Relaxed structures: P63mc MoN(10-10) on Fm-3m Th(100)

2 cells of MoN(10-10) on 5 of Th(100), with [1-21-3] along [01-3]; the film is strained by −0.4% and −2.1% in the plane and +1.9% along its normal. The learned potential PET-MAD placed the film on the substrate, for up to three pairs of terminations. DFT then relaxed up to 6 Å on each side of the interface, with the rest of the substrate held and the rest of the film rigid, and the same atoms of each slab alone.

The interface (48 Mo, 48 N and 25 Th atoms), relaxed in r2SCAN+rVV10:
121
Lattice="3.551 7.102 0 -7.102 3.551 0 0 0 40.32" pbc="T T F"
Th 0.003 0.007 7.37
Th -3.548 3.558 7.37
Th 0.003 3.558 7.37
Th -3.548 7.109 7.37
Th 0.003 7.109 7.37
Th -1.775 1.78 9.688
Th -5.326 5.331 9.688
Th -1.775 5.331 9.688
Th 1.776 5.331 9.688
Th -1.775 8.882 9.688
Th 0 0 12.039
Th -3.551 3.551 12.039
Th 0 3.551 12.039
Th -3.551 7.102 12.039
Th 0 7.102 12.039
Th -1.818 1.79 14.601
Th -5.309 5.321 14.571
Th 1.735 5.329 14.579
Th -1.743 5.382 14.605
Th -1.816 8.872 14.605
Th -7.027 3.524 17.184
Th -3.547 3.592 17.18
Th 0.005 3.565 17.251
Th -3.557 7.177 17.313
Th -0.062 7.109 17.366
N -5.003 3.316 19.041
N -2.177 3.884 19.023
N 0.358 5.088 19.012
N -3.985 9.194 18.996
Mo -1.565 5.771 19.836
Mo -3.954 5.018 19.878
Mo 1.478 6.768 19.894
Mo -3.212 2.269 20.037
Mo -6.816 4.04 19.99
Mo -5.04 7.613 20.027
Mo -2.163 8.549 19.978
Mo -0.446 3.211 20.125
N -3.167 6.777 20.741
N -0.455 7.523 20.715
N -1.404 1.444 20.759
N -5.792 5.776 20.762
N -3.633 3.699 21.573
N -0.96 4.61 21.604
N 1.698 5.484 21.596
N -2.722 9.885 21.606
Mo 0.863 3.659 22.335
Mo -3.614 8.071 22.32
Mo -0.925 8.956 22.28
Mo -1.859 2.762 22.355
Mo -5.39 4.539 22.517
Mo -2.722 5.428 22.504
Mo -0.059 6.322 22.506
Mo 2.617 7.2 22.519
N -0.079 1.967 23.292
N -4.524 6.383 23.296
N -1.86 7.286 23.28
N 0.804 8.166 23.298
N -4.907 3.112 24.055
N -2.255 4.034 24.105
N 0.416 4.903 24.065
N -4.031 9.355 24.108
Mo -6.676 4.094 24.797
Mo -4.084 4.958 24.791
Mo -1.349 5.869 24.797
Mo 1.242 6.734 24.791
Mo -3.197 2.294 25.083
Mo -0.459 3.208 25.076
Mo -4.973 7.621 25.083
Mo -2.234 8.534 25.076
N -1.36 1.342 25.79
N -5.792 5.782 25.829
N -3.136 6.669 25.79
N -0.466 7.557 25.829
N -3.633 3.731 26.59
N -0.968 4.686 26.59
N 1.693 5.506 26.59
N -2.744 10.013 26.59
Mo -1.774 2.81 27.313
Mo 0.785 3.666 27.343
Mo -3.55 8.137 27.313
Mo -0.991 8.992 27.343
Mo -5.324 4.587 27.619
Mo -2.765 5.443 27.589
Mo 0.003 6.362 27.619
Mo 2.562 7.219 27.589
N -0.064 1.927 28.343
N -4.519 6.438 28.349
N -1.84 7.254 28.343
N 0.808 8.213 28.349
N -4.906 3.149 29.13
N -2.238 4.035 29.114
N 0.42 4.925 29.13
N -4.014 9.362 29.114
Mo -6.706 4.067 29.942
Mo -4.022 4.974 29.93
Mo -1.38 5.843 29.942
Mo 1.304 6.75 29.93
Mo -3.158 2.358 30.078
Mo -0.497 3.236 30.068
Mo -4.934 7.685 30.078
Mo -2.273 8.562 30.068
N -1.369 1.419 30.799
N -5.809 5.854 30.794
N -3.145 6.745 30.799
N -0.483 7.629 30.794
N -3.605 3.697 31.818
N -0.927 4.535 31.802
N 1.722 5.472 31.818
N -2.702 9.861 31.802
Mo -1.83 2.715 32.342
Mo 0.892 3.622 32.339
Mo -3.605 8.042 32.342
Mo -0.884 8.948 32.339
Mo -5.458 4.636 32.37
Mo -2.685 5.561 32.377
Mo -0.132 6.412 32.37
Mo 2.641 7.337 32.377
N -0.05 1.906 33.135
N -4.468 6.277 33.112
N -1.825 7.232 33.135
N 0.858 8.052 33.112

The strained slab of P63mc MoN(10-10) alone (48 Mo and 48 N atoms), relaxed in r2SCAN+rVV10:
96
Lattice="3.551 7.102 0 -7.102 3.551 0 0 0 26.88" pbc="T T F"
N -5.047 3.215 6.505
N -2.356 4.019 6.457
N 0.279 4.991 6.505
N -4.132 9.345 6.457
Mo -6.883 3.97 7.236
Mo -4.033 4.921 7.224
Mo -1.557 5.745 7.235
Mo 1.293 6.696 7.225
Mo -3.303 2.357 7.32
Mo -0.603 3.257 7.321
Mo 2.024 4.132 7.319
Mo -2.379 8.584 7.321
N -5.917 5.819 7.798
N -0.591 7.595 7.798
N -1.498 1.44 7.951
N -3.273 6.767 7.952
N -3.719 3.689 8.87
N -1.063 4.568 8.873
N 1.608 5.464 8.87
N -2.838 9.894 8.873
Mo -1.935 2.757 9.577
Mo 0.732 3.632 9.557
Mo -3.71 8.083 9.577
Mo -1.044 8.958 9.557
Mo -5.485 4.555 9.663
Mo -2.835 5.441 9.707
Mo -0.158 6.331 9.663
Mo 2.492 7.216 9.707
N -0.185 1.968 10.537
N -4.634 6.395 10.537
N -1.961 7.294 10.537
N 0.693 8.17 10.537
N -5.019 3.13 11.277
N -2.362 4.04 11.349
N 0.308 4.906 11.277
N -4.138 9.367 11.348
Mo -6.785 4.106 12.037
Mo -4.194 4.97 12.032
Mo -1.459 5.881 12.037
Mo 1.133 6.745 12.032
Mo -3.307 2.306 12.323
Mo -0.568 3.219 12.316
Mo 2.019 4.082 12.323
Mo -2.344 8.546 12.316
N -1.47 1.354 13.03
N -3.245 6.681 13.03
N -5.902 5.794 13.07
N -0.575 7.569 13.07
N -3.743 3.743 13.83
N -1.078 4.698 13.83
N 1.583 5.518 13.83
N -2.853 10.025 13.83
Mo -1.884 2.822 14.554
Mo 0.675 3.678 14.583
Mo -3.659 8.148 14.554
Mo -1.1 9.004 14.583
Mo -2.874 5.455 14.829
Mo 2.452 7.23 14.829
Mo -5.433 4.598 14.859
Mo -0.107 6.374 14.859
N -0.174 1.939 15.583
N -4.629 6.45 15.59
N -1.95 7.266 15.583
N 0.698 8.225 15.59
N -5.016 3.161 16.37
N -2.348 4.047 16.354
N 0.31 4.936 16.37
N -4.123 9.373 16.354
Mo -6.816 4.079 17.182
Mo -4.132 4.986 17.17
Mo -1.49 5.854 17.182
Mo 1.195 6.761 17.17
Mo -3.268 2.37 17.318
Mo -0.607 3.247 17.308
Mo 2.058 4.145 17.318
Mo -2.383 8.574 17.308
N -1.479 1.431 18.039
N -5.919 5.865 18.034
N -3.255 6.757 18.039
N -0.592 7.641 18.034
N -1.037 4.547 19.042
N -2.812 9.873 19.042
N -3.715 3.709 19.058
N 1.612 5.484 19.058
Mo -1.94 2.727 19.582
Mo 0.782 3.634 19.579
Mo -5.568 4.648 19.61
Mo -2.795 5.573 19.617
Mo -0.241 6.424 19.61
Mo 2.531 7.349 19.617
Mo -3.715 8.054 19.582
Mo -0.993 8.96 19.579
N -0.16 1.918 20.375
N -4.578 6.289 20.352
N -1.935 7.244 20.375
N 0.749 8.064 20.352

The interface (48 Mo, 48 N and 25 Th atoms), relaxed in r2SCAN+rVV10:
121
Lattice="3.551 7.102 0 -7.102 3.551 0 0 0 40.32" pbc="T T F"
Th 0.003 0.007 7.382
Th -3.548 3.558 7.382
Th 0.003 3.558 7.382
Th -3.548 7.109 7.382
Th 0.003 7.109 7.382
Th -1.775 1.78 9.699
Th -5.326 5.331 9.699
Th -1.775 5.331 9.699
Th 1.776 5.331 9.699
Th -1.775 8.882 9.699
Th 0 0 12.05
Th -3.551 3.551 12.05
Th 0 3.551 12.05
Th -3.551 7.102 12.05
Th 0 7.102 12.05
Th -1.725 1.769 14.605
Th -5.265 5.325 14.617
Th -1.733 5.331 14.58
Th 1.74 5.26 14.625
Th -1.805 8.881 14.586
Th -3.623 3.574 17.192
Th -3.543 10.627 17.191
Th -3.535 7.03 17.334
Th 0.02 7.076 17.255
Th 0.064 3.539 17.362
N -3.105 5.005 19.004
N -0.345 5.558 19.028
N 2.188 6.765 19.039
N -5.644 3.783 19.063
Mo 1.573 4.87 19.842
Mo -1.465 3.88 19.912
Mo -3.144 9.182 19.903
Mo -3.823 3.053 19.991
Mo -4.928 5.647 19.989
Mo -2.048 6.585 20.041
Mo -0.327 1.279 20.053
Mo 0.455 7.435 20.134
N 0.47 3.128 20.736
N -2.136 2.099 20.772
N -3.922 7.417 20.753
N -1.298 8.426 20.781
N -4.365 4.309 21.614
N -1.681 5.165 21.62
N 0.973 6.04 21.612
N -3.451 10.5 21.597
Mo -6.157 5.245 22.295
Mo -3.479 6.124 22.335
Mo -0.844 6.991 22.345
Mo 1.868 7.882 22.367
Mo -2.614 3.444 22.528
Mo 0.095 4.333 22.528
Mo -4.379 8.766 22.508
Mo -1.678 9.667 22.54
N -0.793 2.479 23.301
N -5.219 6.916 23.306
N -2.568 7.81 23.3
N 0.101 8.682 23.32
N -5.734 4.002 24.091
N -3.054 4.819 24.103
N -0.405 5.765 24.1
N 2.273 6.589 24.099
Mo -3.979 2.994 24.828
Mo -1.211 3.914 24.799
Mo 1.348 4.769 24.828
Mo -2.987 9.24 24.799
Mo -0.426 1.22 25.075
Mo -4.761 5.69 25.104
Mo -2.202 6.547 25.075
Mo 0.566 7.466 25.104
N -2.183 2.238 25.827
N 0.479 3.058 25.829
N -3.958 7.565 25.827
N -1.296 8.385 25.829
N -4.347 4.219 26.628
N -1.678 5.11 26.589
N 0.979 5.994 26.628
N -3.453 10.437 26.589
Mo -6.185 5.174 27.335
Mo -3.45 6.085 27.341
Mo -0.858 6.949 27.335
Mo 1.877 7.861 27.341
Mo -2.559 3.423 27.62
Mo 0.028 4.286 27.627
Mo -4.334 8.75 27.62
Mo -1.747 9.612 27.627
N -5.247 6.92 28.346
N 0.079 8.695 28.346
N -0.798 2.46 28.384
N -2.574 7.786 28.384
N -5.733 3.93 29.137
N -3.073 4.858 29.14
N -0.406 5.706 29.137
N 2.253 6.633 29.14
Mo -3.915 3.028 29.942
Mo 1.411 4.803 29.942
Mo -1.309 3.892 29.953
Mo -3.085 9.219 29.953
Mo -0.343 1.198 30.1
Mo -4.846 5.62 30.087
Mo -2.119 6.524 30.1
Mo 0.48 7.395 30.087
N -2.164 2.103 30.808
N 0.492 3.033 30.817
N -3.94 7.429 30.808
N -1.284 8.36 30.817
N -4.383 4.335 31.819
N -1.704 5.179 31.85
N 0.943 6.111 31.819
N -3.479 10.505 31.85
Mo -2.62 3.314 32.377
Mo 0.151 4.238 32.394
Mo -6.195 5.256 32.367
Mo -3.486 6.157 32.363
Mo -0.868 7.032 32.367
Mo 1.84 7.932 32.363
Mo -4.395 8.641 32.377
Mo -1.625 9.565 32.394
N -0.846 2.6 33.128
N -2.621 7.927 33.128
N -5.262 6.97 33.152
N 0.065 8.745 33.152

The strained slab of P63mc MoN(10-10) alone (48 Mo and 48 N atoms), relaxed in r2SCAN+rVV10:
96
Lattice="3.551 7.102 0 -7.102 3.551 0 0 0 26.88" pbc="T T F"
N -5.606 3.865 6.5
N -2.972 4.848 6.453
N -0.279 5.64 6.5
N 2.355 6.623 6.453
Mo -3.759 3.12 7.215
Mo -1.307 3.936 7.232
Mo 1.567 4.895 7.216
Mo -3.083 9.262 7.231
Mo -0.239 1.184 7.318
Mo -4.742 5.601 7.316
Mo -2.015 6.511 7.318
Mo 0.584 7.377 7.316
N 0.584 3.054 7.82
N -1.191 8.38 7.821
N -2.056 2.085 7.944
N -3.832 7.412 7.944
N -4.264 4.289 8.861
N -1.604 5.179 8.875
N 1.062 6.064 8.862
N -3.379 10.506 8.875
Mo -6.057 5.236 9.564
Mo -3.399 6.103 9.571
Mo -0.731 7.012 9.564
Mo 1.927 7.879 9.571
Mo -2.507 3.421 9.712
Mo 0.175 4.316 9.67
Mo -4.283 8.748 9.712
Mo -1.601 9.642 9.671
N -0.699 2.459 10.525
N -5.134 6.901 10.546
N -2.474 7.785 10.525
N 0.193 8.676 10.546
N -5.64 3.977 11.3
N -2.965 4.798 11.326
N -0.313 5.753 11.3
N 2.361 6.574 11.326
Mo -1.122 3.894 12.022
Mo -2.897 9.22 12.022
Mo -3.889 2.974 12.051
Mo 1.438 4.75 12.051
Mo -0.337 1.2 12.298
Mo -4.671 5.67 12.327
Mo -2.112 6.527 12.298
Mo 0.655 7.446 12.327
N -2.093 2.219 13.05
N 0.569 3.039 13.052
N -3.868 7.545 13.05
N -1.207 8.365 13.052
N -1.588 5.09 13.812
N -3.364 10.417 13.812
N -4.257 4.199 13.851
N 1.069 5.974 13.851
Mo -6.095 5.154 14.558
Mo -3.36 6.066 14.564
Mo -0.769 6.93 14.558
Mo 1.967 7.841 14.564
Mo -2.469 3.404 14.843
Mo 0.118 4.266 14.85
Mo -4.245 8.73 14.843
Mo -1.657 9.592 14.85
N -0.709 2.44 15.607
N -5.158 6.9 15.569
N -2.484 7.767 15.607
N 0.169 8.676 15.569
N -5.643 3.91 16.36
N -2.984 4.838 16.363
N -0.317 5.686 16.36
N 2.343 6.614 16.363
Mo -3.825 3.008 17.165
Mo -1.22 3.872 17.176
Mo 1.501 4.784 17.165
Mo -2.995 9.199 17.176
Mo -0.253 1.178 17.323
Mo -4.756 5.6 17.31
Mo -2.029 6.504 17.323
Mo 0.57 7.376 17.31
N -2.075 2.083 18.031
N 0.581 3.014 18.041
N -3.85 7.41 18.031
N -1.194 8.34 18.041
N -4.293 4.316 19.042
N 1.033 6.091 19.042
N -1.614 5.159 19.073
N -3.389 10.485 19.073
Mo -1.621 0.811 19.587
Mo -2.53 3.294 19.6
Mo 0.241 4.219 19.617
Mo -6.105 5.237 19.59
Mo -3.396 6.137 19.587
Mo -0.778 7.012 19.59
Mo -4.306 8.621 19.6
Mo -1.535 9.545 19.617
N -0.756 2.58 20.351
N -5.172 6.95 20.375
N -2.532 7.907 20.351
N 0.154 8.726 20.375
